Relaxed structures from a DFT study of a Ge dangling bond (backed by three Ge) near the interface of HfO2 on Ge(001)

They can include metastable forms and reference structures, such as a clean host or a free molecule. Learned potentials proposed many of the starting structures, and made any amorphous part.

A reaction's end (Ge88H5Hf37O86, charge +1), relaxed in r2SCAN:
216
Lattice="11.3521 0 0 0 11.3521 0 -0.0988 -0.4446 27.7928" pbc="T T T"
Ge 0.289 2.423 0.502
Ge 5.842 7.949 0.49
Ge 11.123 8.72 0.483
Ge 2.617 0.083 0.58
Ge 8.132 5.536 0.562
Ge 5.066 3.271 0.711
Ge 3.25 5.02 0.682
Ge 8.824 11.2 0.722
Ge 9.817 7.014 1.712
Ge 7.066 9.765 1.729
Ge 4.174 1.374 1.935
Ge 4.186 6.909 1.948
Ge 1.412 4.087 1.95
Ge 1.299 9.915 1.978
Ge 10.072 1.357 2.107
Ge 6.92 4.101 2.062
Ge 11.271 5.603 3.187
Ge 5.655 11.228 3.198
Ge 2.777 8.436 3.273
Ge 8.473 8.41 3.267
Ge 8.484 2.744 3.368
Ge 2.752 2.676 3.452
Ge 5.623 5.614 3.471
Ge 0.021 11.256 3.547
Ge 7.06 1.264 4.702
Ge 9.902 4.225 4.731
Ge 1.353 6.99 4.665
Ge 4.236 9.853 4.694
Ge 4.192 4.146 4.798
Ge 7.077 7.054 4.786
Ge 9.859 9.803 4.774
Ge 1.412 1.325 4.933
Ge 5.664 2.719 6.136
Ge 2.773 5.606 6.134
Ge 11.319 8.392 6.136
Ge 8.467 -0.096 6.162
Ge 11.306 2.805 6.206
Ge 8.499 5.633 6.179
Ge 5.645 8.469 6.168
Ge 2.872 11.24 6.227
Ge 4.195 7.028 7.548
Ge 4.287 1.339 7.617
Ge 9.876 1.349 7.578
Ge 1.4 4.222 7.601
Ge 7.071 4.172 7.55
Ge 9.925 7.026 7.616
Ge 1.39 9.807 7.563
Ge 7.075 9.872 7.601
Ge 5.628 5.602 8.942
Ge -0.026 -0.094 8.95
Ge 5.699 -0.069 9.032
Ge 2.849 2.796 8.983
Ge 8.499 2.802 8.998
Ge -0.002 5.624 9.025
Ge 2.791 8.418 9.005
Ge 8.525 8.488 9.012
Ge 1.405 1.342 10.317
Ge 7.06 7.04 10.322
Ge 7.112 1.379 10.423
Ge 4.234 4.233 10.441
Ge 9.963 4.192 10.423
Ge 4.234 9.85 10.37
Ge 1.368 7.05 10.479
Ge 9.951 9.898 10.482
Ge 2.826 -0.042 11.724
Ge 8.534 5.707 11.725
Ge 0.042 2.71 11.797
Ge 5.683 2.793 11.813
Ge 5.636 8.412 11.76
Ge 8.582 0.048 11.874
Ge 2.755 5.607 11.882
Ge 0.013 8.494 11.964
Ge 7.282 4.136 13.101
Ge 7.053 9.947 13.075
Ge 4.175 1.4 13.163
Ge 4.203 7.021 13.247
Ge 1.334 4.17 13.291
Ge 9.905 7.031 13.333
Ge 1.514 9.973 13.294
Ge 10.048 1.384 13.389
Ge 5.918 5.685 14.295
Ge 5.522 -0.127 14.45
Ge 10.812 5.115 14.508
Ge 8.216 8.406 14.533
Ge 9.106 3.326 14.559
Ge 3.21 8.811 14.618
Ge 2.638 2.584 14.673
O 6.785 7.27 14.711
Ge 0.308 0.141 14.825
O 4.382 10.076 15.266
O 1.495 1.388 15.511
H 6.32 0.543 15.583
H 11.263 5.366 15.933
O 5.887 5.231 16.013
O 3.524 2.862 16.148
O 2.579 8.506 16.204
O 10.95 10.781 16.231
O 8.651 3.058 16.252
O 3.058 5.679 16.332
O 8.042 8.862 16.256
O 8.488 5.988 16.656
Hf 6.595 7.154 16.851
O 0.001 7.964 17.029
O 5.002 8.159 17.188
O 4.364 0.59 17.431
Hf 7.489 4.218 17.437
Hf 1.885 6.941 17.389
O 8.077 0.543 17.513
O 5.762 3.083 17.525
Hf 3.997 4.442 17.546
O 2.111 10.728 17.497
Hf 4.018 9.856 17.625
Hf 2.45 1.393 17.708
O 0.301 5.676 17.802
Hf 0.322 9.783 17.921
Hf 6.241 1.194 18.054
O 2.208 3.395 18.139
Hf 9.869 6.742 18.134
Hf 8.151 9.877 18.132
O 6.159 10.337 18.32
O 5.831 5.688 18.356
O 7.647 7.763 18.514
O 0.51 1.239 18.577
Hf 9.73 1.568 18.562
O 9.932 10.87 18.684
O 2.021 8.418 18.805
O 8.009 2.737 18.942
O 10.453 3.509 18.893
O 8.315 5.286 18.942
O 2.837 5.73 18.874
O 9.956 8.585 19.012
Hf 0.868 4.374 19.264
O 4.007 9.977 19.637
O 2.872 1.18 19.777
O 4.266 3.758 19.921
Hf 6.801 6.495 19.92
O 5.817 1.018 19.963
O 10.346 6.041 20.033
O 0.619 10.238 19.983
O 7.931 10.213 20.188
Hf 9.117 4.098 20.425
O 5.989 8.216 20.524
Hf 1.002 0.936 20.639
O 10.059 1.503 20.612
Hf 5.852 10.288 20.639
Hf 2.441 9.126 20.718
Hf 9.87 9.888 20.687
O 1.175 2.939 20.789
Hf 3.41 5.432 20.837
Hf 4.433 2.093 20.973
O 1.313 5.47 20.989
O 7.905 5.532 21.309
O 3.342 7.378 21.29
O 5.381 5.8 21.45
O 9.415 8.279 21.822
O 10.49 4.327 21.913
Hf 10.914 6.584 21.925
O 8.127 3.12 22.014
O 0.766 8.31 21.968
O 1.912 10.86 21.994
O 4.138 9.569 22.055
O 5.324 0.345 22.301
O 10.647 10.962 22.27
Hf 5.111 7.787 22.379
O 3.132 1.782 22.477
O 8.017 0.423 22.553
O 5.341 3.155 22.627
Hf 0.981 3.9 22.598
O 3.024 4.429 22.568
Hf 9.489 1.665 22.665
Hf 6.803 4.545 22.709
O 6.705 9.284 22.717
O 0.279 1.961 23.236
Hf 3.551 -0.119 23.303
O 6.722 6.76 23.348
O 9.524 6.373 23.447
Hf 0.556 9.783 23.376
O 0.734 5.784 23.505
Hf 8.356 8.122 23.642
Hf 6.696 -0.313 23.823
Hf 3.769 3.259 24.011
O 2.406 9.727 24.206
O 4.546 7.498 24.306
O 10.321 8.933 24.388
O 9.519 3.378 24.482
O 1.713 3.638 24.648
O 7.274 4.664 24.644
O 9.447 0.869 24.657
O 4.886 10.483 24.703
O 2.964 1.369 24.9
O 4.718 4.737 24.949
O 7.986 9.827 24.887
O 0.325 -0.267 25.084
Hf 0.992 1.663 25.129
Hf 9.246 5.373 25.13
O 6.881 1.487 25.165
Hf 5.999 6.303 25.274
Hf 1.386 5.702 25.448
O 8.057 7.029 25.488
Hf 3.591 8.837 25.577
Hf 9.761 10.466 25.597
H 6.159 1.486 25.807
O 2.145 7.477 25.788
Hf 8.767 2.285 25.917
O 10.936 5.684 26.155
O 10.887 2.273 26.646
O 5.189 7.819 26.651
O 2.473 4.822 26.916
O 8.582 4.1 26.981
H 0.402 7.907 26.995
O 8.634 0.412 27.052
H 5.399 2.499 27.066
O 3.267 9.984 27.195
O 1.463 0.902 27.554
O 6.663 6.044 27.609
O 9.903 9.618 27.602

A reaction's end (Ge88H5Hf37O86, charge +1), relaxed in r2SCAN:
216
Lattice="11.3521 0 0 0 11.3521 0 -0.0988 -0.4446 27.7928" pbc="T T T"
Ge 11.118 8.789 0.447
Ge 0.282 2.454 0.493
Ge 5.881 7.97 0.49
Ge 2.663 0.124 0.562
Ge 8.191 5.576 0.558
Ge 5.11 3.296 0.701
Ge 3.304 5.061 0.665
Ge 8.807 11.28 0.685
Ge 9.845 7.066 1.706
Ge 7.083 9.804 1.72
Ge 4.203 1.41 1.933
Ge 1.431 4.128 1.907
Ge 1.32 9.949 1.946
Ge 4.226 6.93 1.958
Ge 10.078 1.379 2.105
Ge 6.957 4.139 2.052
Ge 11.292 5.632 3.172
Ge 5.665 11.246 3.199
Ge 8.487 8.443 3.261
Ge 2.788 8.456 3.259
Ge 2.76 2.711 3.428
Ge 8.498 2.767 3.37
Ge 5.649 5.627 3.479
Ge 0.032 11.268 3.532
Ge 7.072 1.275 4.703
Ge 9.921 4.245 4.726
Ge 1.368 7.005 4.663
Ge 4.243 9.865 4.691
Ge 4.204 4.157 4.796
Ge 7.096 7.074 4.786
Ge 9.874 9.817 4.776
Ge 1.423 1.345 4.913
Ge 5.664 2.717 6.138
Ge 2.778 5.606 6.136
Ge 11.322 8.393 6.138
Ge 8.47 -0.096 6.168
Ge 11.312 2.807 6.203
Ge 8.507 5.639 6.179
Ge 5.646 8.471 6.169
Ge 2.869 11.248 6.218
Ge 7.074 4.167 7.548
Ge 4.286 1.331 7.621
Ge 9.879 1.347 7.58
Ge 1.405 4.215 7.609
Ge 4.199 7.022 7.554
Ge 9.928 7.022 7.623
Ge 1.391 9.81 7.562
Ge 7.075 9.864 7.61
Ge 5.624 5.582 8.949
Ge 5.688 -0.085 9.042
Ge 11.318 -0.106 8.957
Ge 2.844 2.775 8.996
Ge 8.491 2.786 9.002
Ge -0.013 5.605 9.034
Ge 2.781 8.404 9.005
Ge 8.516 8.466 9.028
Ge 1.392 1.321 10.335
Ge 7.057 7.002 10.343
Ge 7.106 1.359 10.432
Ge 9.95 4.166 10.435
Ge 4.219 9.825 10.379
Ge 4.235 4.206 10.455
Ge 1.355 7.031 10.482
Ge 9.942 9.879 10.492
Ge 2.795 -0.085 11.743
Ge 0.02 2.682 11.817
Ge 5.682 2.76 11.84
Ge 8.518 5.653 11.763
Ge 5.616 8.375 11.763
Ge 8.569 0.023 11.89
Ge 2.732 5.57 11.879
Ge -0.011 8.459 11.976
Ge 7.041 9.899 13.072
Ge 4.153 1.357 13.165
Ge 7.284 4.077 13.17
Ge 4.182 6.969 13.24
Ge 1.316 4.141 13.306
Ge 1.479 9.923 13.323
Ge 10.039 1.345 13.421
Ge 9.887 6.99 13.356
Ge 5.881 5.63 14.309
Ge 5.491 -0.191 14.433
Ge 8.179 8.349 14.541
Ge 9.135 3.279 14.647
Ge 10.815 5.095 14.556
Ge 3.163 8.724 14.625
Ge 2.62 2.545 14.67
O 6.752 7.21 14.713
Ge 0.27 0.081 14.876
O 4.362 9.99 15.235
O 1.479 1.34 15.517
H 6.299 0.47 15.565
O 5.815 5.194 16.029
H 11.265 5.363 15.979
O 3.515 2.85 16.126
O 2.542 8.461 16.227
O 7.987 8.794 16.256
O 10.883 10.78 16.299
O 8.758 2.988 16.372
O 2.966 5.639 16.355
O 8.433 5.913 16.684
Hf 6.551 7.104 16.861
O -0.054 7.91 17.039
O 4.928 8.057 17.191
O 4.297 0.526 17.312
Hf 1.789 6.898 17.43
O 8.036 0.495 17.457
O 5.76 3.025 17.5
Hf 7.479 4.172 17.471
Hf 3.962 4.418 17.537
Hf 3.975 9.798 17.541
O 2.048 10.658 17.539
Hf 2.403 1.328 17.681
Hf 6.169 1.098 17.935
O 0.218 5.653 17.948
Hf 0.219 9.718 18.007
O 2.186 3.344 18.114
Hf 8.141 9.823 18.13
Hf 9.784 6.735 18.224
O 6.083 10.264 18.207
O 5.8 5.62 18.374
Hf 9.697 1.568 18.453
O 7.597 7.69 18.528
O 0.48 1.238 18.553
O 9.849 10.908 18.752
O 2.781 5.69 18.893
O 1.844 8.34 18.881
O 9.837 8.638 18.918
O 8.003 2.69 18.991
O 10.419 3.475 18.982
O 8.285 5.232 18.984
Hf 0.867 4.26 19.29
O 3.936 9.889 19.557
O 2.871 1.14 19.732
O 5.729 0.973 19.839
O 4.231 3.772 19.887
Hf 6.754 6.419 19.941
O 0.53 10.224 20.047
O 7.762 10.201 20.111
O 10.184 6.131 20.192
Hf 9.012 3.984 20.48
O 5.97 8.164 20.514
Hf 5.745 10.244 20.529
Hf 0.99 0.873 20.62
O 10.057 1.343 20.572
Hf 2.408 9.112 20.723
O 1.236 2.883 20.839
Hf 3.369 5.441 20.845
Hf 4.417 2.087 20.882
Hf 9.639 10.348 20.862
O 1.207 5.448 21.009
O 7.801 5.389 21.346
O 3.328 7.373 21.316
O 5.329 5.787 21.491
O 10.419 3.864 21.917
Hf 10.977 6.768 21.913
O 9.55 8.563 21.875
O 2.024 10.853 21.95
O 4.191 9.57 22.014
O 8.043 2.98 22.124
O 0.907 8.332 22.105
O 5.454 0.341 22.205
O 10.902 -0.153 22.33
O 8.38 0.123 22.336
Hf 5.138 7.769 22.383
O 3.209 1.761 22.471
O 5.329 3.118 22.534
O 2.99 4.421 22.55
Hf 0.959 3.889 22.638
Hf 9.675 1.776 22.692
O 6.756 9.255 22.707
Hf 6.75 4.492 22.81
Hf 3.672 -0.11 23.262
O 9.531 6.438 23.324
O 6.778 6.76 23.346
O 0.363 2.014 23.393
Hf 0.63 9.883 23.416
O 0.618 5.738 23.525
Hf 8.402 8.201 23.605
Hf 6.853 -0.267 23.658
Hf 3.813 3.251 23.95
O 4.611 7.526 24.321
O 2.475 9.871 24.255
O 10.379 9.021 24.408
O 9.659 3.44 24.497
O 9.353 0.926 24.585
O 5.036 10.504 24.619
O 1.807 3.693 24.694
O 4.938 4.748 24.699
O 7.436 4.661 24.712
O 3.098 1.42 24.916
O 8.015 9.87 24.866
O 6.886 1.556 25.019
O 0.334 -0.174 25.129
Hf 9.384 5.446 25.052
Hf 1.132 1.703 25.238
Hf 6.119 6.346 25.269
Hf 1.446 5.758 25.433
O 8.155 7.068 25.455
H 6.125 1.501 25.613
Hf 3.677 8.893 25.555
Hf 9.767 10.556 25.581
O 2.187 7.556 25.686
Hf 8.737 2.396 25.86
O 11.017 5.746 26.187
O 10.894 2.291 26.639
O 5.24 7.843 26.649
O 2.646 4.972 26.869
H 0.372 7.986 26.943
O 8.616 0.507 27.02
O 8.678 4.146 27.003
H 5.456 2.51 27.06
O 3.337 10.031 27.184
O 1.518 0.976 27.541
O 6.723 6.082 27.591
O 9.896 9.697 27.582

A reaction's end (Ge88H5Hf37O86, charge +1), relaxed in r2SCAN:
216
Lattice="11.3521 0 0 0 11.3521 0 -0.0988 -0.4446 27.7928" pbc="T T T"
Ge 11.075 8.833 0.386
Ge 0.39 2.477 0.47
Ge 8.206 5.572 0.5
Ge 5.903 8.003 0.473
Ge 2.659 0.033 0.593
Ge 8.768 0.033 0.642
Ge 3.219 5.157 0.707
Ge 5.028 3.341 0.984
Ge 9.856 7.066 1.662
Ge 7.113 9.83 1.705
Ge 4.209 1.326 1.98
Ge 1.438 4.112 1.968
Ge 7.043 4.112 2.05
Ge 4.244 6.988 1.952
Ge 1.293 9.898 1.956
Ge 10.117 1.423 2.053
Ge 11.288 5.639 3.174
Ge 8.507 8.441 3.232
Ge 5.707 11.213 3.233
Ge 2.779 8.446 3.28
Ge 8.549 2.742 3.391
Ge 2.79 2.728 3.472
Ge 5.622 5.608 3.456
Ge 0.018 11.272 3.497
Ge 7.1 1.267 4.717
Ge 9.938 4.249 4.741
Ge 1.373 6.989 4.677
Ge 4.248 9.85 4.703
Ge 4.23 4.152 4.837
Ge 7.123 7.057 4.754
Ge 9.886 9.813 4.764
Ge 1.426 1.309 4.907
Ge -0.019 8.393 6.137
Ge 5.696 2.708 6.156
Ge -0.018 2.799 6.202
Ge 2.784 5.601 6.157
Ge 8.515 5.635 6.182
Ge 5.654 8.438 6.158
Ge 2.881 11.236 6.226
Ge 8.489 11.24 6.175
Ge 4.298 1.325 7.625
Ge 9.898 1.334 7.582
Ge 1.417 4.199 7.62
Ge 7.092 4.165 7.561
Ge 4.212 7.014 7.566
Ge 9.939 7.023 7.623
Ge 1.4 9.801 7.569
Ge 7.087 9.843 7.603
Ge -0.019 -0.113 8.966
Ge 5.696 -0.102 9.038
Ge 2.858 2.766 9.006
Ge 8.511 2.779 9.005
Ge -0.006 5.599 9.034
Ge 5.635 5.575 8.96
Ge 2.792 8.4 9.012
Ge 8.527 8.461 9.031
Ge 1.406 1.312 10.343
Ge 7.067 7.002 10.346
Ge 7.117 1.347 10.426
Ge 9.963 4.16 10.441
Ge 4.227 9.821 10.388
Ge 4.243 4.2 10.462
Ge 1.364 7.024 10.486
Ge 9.953 9.873 10.497
Ge 2.802 -0.091 11.756
Ge 0.034 2.676 11.822
Ge 5.688 2.747 11.833
Ge 8.53 5.655 11.759
Ge 5.626 8.371 11.768
Ge 8.579 0.019 11.89
Ge 2.74 5.565 11.885
Ge -0.001 8.454 11.983
Ge 7.288 4.077 13.148
Ge 7.049 9.9 13.072
Ge 4.161 1.356 13.171
Ge 4.19 6.967 13.244
Ge 1.322 4.137 13.312
Ge 1.483 9.92 13.34
Ge 10.048 1.339 13.422
Ge 9.894 6.987 13.361
Ge 5.892 5.626 14.3
Ge 5.505 -0.186 14.438
Ge 8.185 8.35 14.542
Ge 9.129 3.279 14.623
Ge 10.816 5.088 14.557
Ge 3.181 8.727 14.632
Ge 2.624 2.542 14.677
O 6.756 7.212 14.695
Ge 0.27 0.08 14.901
O 4.375 9.996 15.232
O 1.482 1.34 15.521
H 6.318 0.472 15.567
O 5.832 5.187 16.014
H 11.264 5.341 15.984
O 3.538 2.856 16.111
O 2.561 8.464 16.227
O 7.982 8.803 16.248
O 8.727 2.993 16.332
O 10.874 10.798 16.327
O 2.981 5.642 16.35
O 8.444 5.923 16.659
Hf 6.552 7.106 16.851
O -0.024 7.917 17.019
O 4.934 8.063 17.181
O 4.302 0.536 17.325
Hf 1.804 6.905 17.425
O 8.049 0.492 17.47
O 5.763 3.023 17.498
Hf 7.476 4.171 17.459
Hf 3.963 4.408 17.537
O 2.056 10.649 17.536
Hf 3.992 9.806 17.558
Hf 2.402 1.312 17.711
O 0.229 5.649 17.913
Hf 6.181 1.1 17.954
Hf 0.222 9.716 18.034
O 2.178 3.336 18.093
Hf 8.143 9.819 18.144
Hf 9.798 6.727 18.186
O 6.08 10.272 18.2
O 5.804 5.621 18.357
Hf 9.708 1.556 18.475
O 7.582 7.701 18.515
O 0.477 1.21 18.565
O 9.835 10.902 18.815
O 2.778 5.68 18.886
O 1.84 8.333 18.892
O 9.832 8.625 18.857
O 8.013 2.7 18.97
O 10.436 3.474 18.956
O 8.291 5.246 18.958
Hf 0.88 4.274 19.279
O 3.931 9.887 19.573
O 2.864 1.127 19.745
O 5.732 0.971 19.855
O 4.227 3.763 19.86
Hf 6.755 6.432 19.925
O 0.548 10.221 20.062
O 7.737 10.186 20.123
O 10.206 6.136 20.163
Hf 9.042 4.016 20.45
O 5.949 8.163 20.508
O 10.064 1.369 20.588
Hf 5.73 10.241 20.564
Hf 0.975 0.868 20.65
Hf 2.4 9.103 20.744
O 1.246 2.887 20.814
Hf 3.384 5.437 20.841
Hf 4.409 2.09 20.884
Hf 9.583 10.386 20.925
O 1.225 5.455 21.005
O 7.829 5.429 21.326
O 3.333 7.364 21.322
O 5.349 5.782 21.47
O 10.438 3.921 21.896
Hf 10.958 6.76 21.913
O 9.532 8.577 21.893
O 8.048 3.007 22.046
O 4.168 9.554 22.036
O 2.007 10.848 21.98
O 0.889 8.324 22.124
O 5.425 0.327 22.217
O 8.361 0.142 22.347
O 10.888 -0.136 22.355
Hf 5.151 7.764 22.392
O 3.207 1.755 22.475
O 5.328 3.15 22.496
O 3.027 4.412 22.539
Hf 0.997 3.905 22.608
Hf 9.665 1.83 22.707
O 6.741 9.222 22.724
Hf 6.769 4.49 22.757
Hf 3.645 -0.12 23.283
O 9.518 6.448 23.336
O 0.357 2.047 23.355
O 6.759 6.7 23.372
Hf 0.596 9.881 23.435
O 0.614 5.738 23.518
Hf 8.375 8.217 23.633
Hf 6.815 -0.173 23.713
Hf 3.846 3.215 23.966
O 4.584 7.485 24.324
O 2.434 9.867 24.292
O 9.579 3.422 24.413
O 10.329 9.06 24.429
O 9.305 0.988 24.597
O 4.995 10.438 24.626
O 6.737 1.633 24.746
O 1.848 3.705 24.656
O 7.397 4.542 24.719
O 4.885 4.719 24.804
O 3.096 1.41 24.92
O 7.973 9.9 24.885
Hf 9.38 5.399 25.037
O 0.3 -0.14 25.126
Hf 1.121 1.734 25.202
Hf 6.08 6.307 25.276
Hf 1.432 5.74 25.416
O 8.124 7.004 25.465
Hf 3.673 8.877 25.54
Hf 8.284 2.459 25.607
Hf 9.721 10.639 25.57
O 2.176 7.528 25.699
O 10.997 5.752 26.166
O 11.178 2.469 26.642
O 5.247 7.832 26.637
H 5.494 0.059 26.749
O 2.595 4.933 26.895
H 0.321 8.052 26.87
O 8.547 0.61 26.986
O 8.629 4.12 26.958
O 3.37 9.943 27.244
H 5.894 0.295 27.335
O 1.558 0.88 27.603
O 6.696 6.069 27.624
O 9.864 9.774 27.576

A reaction's end (Ge88H5Hf37O86, charge +1), relaxed in HSE06:
216
Lattice="11.3521 0 0 0 11.3521 0 -0.0988 -0.4446 27.7928" pbc="T T T"
Ge 0.288 2.438 0.514
Ge 5.876 7.967 0.492
Ge 11.115 8.771 0.466
Ge 2.658 0.112 0.569
Ge 8.181 5.572 0.557
Ge 5.092 3.294 0.712
Ge 3.286 5.059 0.68
Ge 8.818 11.249 0.694
Ge 9.837 7.05 1.718
Ge 7.08 9.794 1.73
Ge 4.195 1.401 1.942
Ge 1.427 4.114 1.929
Ge 4.225 6.924 1.966
Ge 1.317 9.94 1.959
Ge 10.077 1.361 2.116
Ge 6.95 4.133 2.054
Ge 11.285 5.621 3.182
Ge 5.664 11.24 3.202
Ge 2.787 8.447 3.265
Ge 8.481 8.43 3.27
Ge 2.757 2.698 3.441
Ge 8.493 2.759 3.369
Ge 5.646 5.619 3.485
Ge 0.033 11.258 3.546
Ge 7.069 1.27 4.704
Ge 9.915 4.235 4.73
Ge 1.365 6.996 4.665
Ge 4.24 9.858 4.693
Ge 4.202 4.148 4.8
Ge 7.091 7.065 4.794
Ge 9.87 9.806 4.78
Ge 1.42 1.337 4.927
Ge 5.662 2.71 6.14
Ge 2.774 5.6 6.137
Ge 11.32 8.383 6.141
Ge 11.305 2.802 6.207
Ge 8.503 5.63 6.184
Ge 5.641 8.466 6.172
Ge 2.87 11.239 6.225
Ge 8.467 11.251 6.168
Ge 4.285 1.326 7.625
Ge 9.874 1.341 7.582
Ge 1.401 4.209 7.609
Ge 7.069 4.16 7.55
Ge 4.193 7.018 7.554
Ge 9.926 7.015 7.626
Ge 1.387 9.801 7.564
Ge 7.071 9.86 7.609
Ge 5.618 5.578 8.945
Ge 5.686 -0.091 9.044
Ge 11.314 -0.112 8.955
Ge 2.839 2.77 8.995
Ge 8.487 2.782 9.003
Ge -0.012 5.6 9.035
Ge 2.778 8.398 9.008
Ge 8.513 8.466 9.023
Ge 1.388 1.315 10.332
Ge 7.051 7.003 10.332
Ge 7.103 1.353 10.432
Ge 9.949 4.162 10.433
Ge 4.215 9.822 10.381
Ge 4.227 4.204 10.45
Ge 1.354 7.026 10.486
Ge 9.938 9.876 10.489
Ge 2.791 -0.089 11.743
Ge 8.519 5.662 11.744
Ge 0.016 2.675 11.814
Ge 5.671 2.757 11.827
Ge 5.614 8.37 11.76
Ge 8.569 0.021 11.888
Ge 2.732 5.566 11.884
Ge -0.013 8.458 11.97
Ge 7.275 4.085 13.131
Ge 7.038 9.897 13.064
Ge 4.148 1.36 13.162
Ge 4.183 6.969 13.244
Ge 1.31 4.132 13.303
Ge 9.881 6.994 13.345
Ge 1.472 9.919 13.322
Ge 10.034 1.343 13.419
Ge 5.896 5.637 14.301
Ge 5.484 -0.195 14.424
Ge 10.798 5.087 14.537
Ge 8.18 8.354 14.537
Ge 9.103 3.285 14.61
Ge 3.158 8.721 14.63
Ge 2.607 2.535 14.673
O 6.764 7.21 14.701
Ge 0.266 0.074 14.876
O 4.346 9.997 15.215
O 1.472 1.329 15.506
H 6.302 0.457 15.554
O 5.841 5.195 16.013
H 11.244 5.351 15.962
O 3.485 2.844 16.133
O 2.55 8.453 16.232
O 7.991 8.8 16.247
O 8.684 3.013 16.315
O 10.897 10.751 16.291
O 2.969 5.634 16.37
O 8.438 5.928 16.69
Hf 6.56 7.109 16.85
O -0.043 7.894 17.036
O 4.95 8.084 17.161
O 4.298 0.531 17.313
Hf 1.785 6.893 17.433
O 8.039 0.501 17.481
O 5.745 3.031 17.507
Hf 7.461 4.181 17.466
Hf 3.984 9.808 17.533
O 2.052 10.655 17.546
Hf 3.945 4.406 17.551
Hf 2.397 1.321 17.686
Hf 6.168 1.105 17.943
O 0.217 5.639 17.944
Hf 0.219 9.703 18.012
O 2.184 3.335 18.128
Hf 8.143 9.82 18.137
Hf 9.786 6.722 18.213
O 6.082 10.281 18.218
O 5.799 5.63 18.359
Hf 9.691 1.56 18.495
O 7.582 7.702 18.524
O 0.475 1.237 18.559
O 9.848 10.898 18.767
O 2.767 5.68 18.902
O 1.824 8.33 18.888
O 9.83 8.629 18.881
O 8 2.709 18.984
O 10.412 3.471 18.988
O 8.278 5.244 18.98
Hf 0.861 4.257 19.295
O 3.934 9.871 19.547
O 2.866 1.138 19.737
O 5.717 0.981 19.841
O 4.223 3.779 19.897
Hf 6.747 6.43 19.93
O 0.53 10.223 20.049
O 7.76 10.208 20.115
O 10.187 6.121 20.196
Hf 9.009 4.007 20.479
O 5.973 8.172 20.523
Hf 5.738 10.25 20.518
Hf 0.99 0.867 20.619
O 10.041 1.336 20.579
Hf 2.404 9.111 20.719
O 1.224 2.876 20.844
Hf 4.411 2.094 20.891
Hf 3.362 5.445 20.852
Hf 9.626 10.371 20.883
O 1.203 5.439 21.014
O 7.789 5.405 21.335
O 3.325 7.376 21.324
O 5.324 5.797 21.483
O 10.412 3.854 21.923
Hf 10.975 6.772 21.917
O 9.555 8.576 21.881
O 4.192 9.579 22.003
O 2.023 10.849 21.951
O 8.039 3.003 22.113
O 0.906 8.336 22.105
O 5.453 0.341 22.207
O 10.909 -0.134 22.33
O 8.382 0.14 22.353
Hf 5.136 7.779 22.38
O 3.212 1.757 22.478
O 5.324 3.124 22.539
O 2.985 4.413 22.546
Hf 0.956 3.892 22.638
Hf 9.667 1.797 22.708
O 6.758 9.26 22.718
Hf 6.739 4.508 22.797
Hf 3.673 -0.113 23.26
O 9.53 6.446 23.328
O 6.767 6.771 23.337
O 0.351 2.033 23.414
Hf 0.632 9.891 23.41
O 0.616 5.739 23.521
Hf 8.402 8.205 23.606
Hf 6.844 -0.273 23.665
Hf 3.808 3.257 23.953
O 4.616 7.544 24.323
O 2.476 9.869 24.253
O 10.384 9.03 24.405
O 9.621 3.433 24.508
O 9.374 0.926 24.603
O 5.033 10.517 24.619
O 1.808 3.701 24.696
O 7.41 4.692 24.693
O 4.918 4.758 24.703
O 3.089 1.432 24.917
O 8.024 9.876 24.863
Hf 9.357 5.443 25.05
O 0.341 -0.174 25.131
O 6.907 1.549 25.052
Hf 1.129 1.706 25.243
Hf 6.11 6.355 25.259
Hf 1.432 5.755 25.439
O 8.142 7.077 25.445
H 6.15 1.496 25.645
Hf 3.664 8.886 25.562
Hf 9.775 10.549 25.585
O 2.186 7.548 25.688
Hf 8.761 2.37 25.892
O 10.995 5.748 26.169
O 10.899 2.288 26.665
O 5.228 7.837 26.659
O 2.597 4.973 26.9
O 8.631 0.48 27.037
O 8.657 4.147 26.997
H 0.383 7.952 26.975
H 5.43 2.501 27.071
O 3.329 10.024 27.191
O 1.511 0.96 27.563
O 6.73 6.096 27.605
O 9.9 9.671 27.59
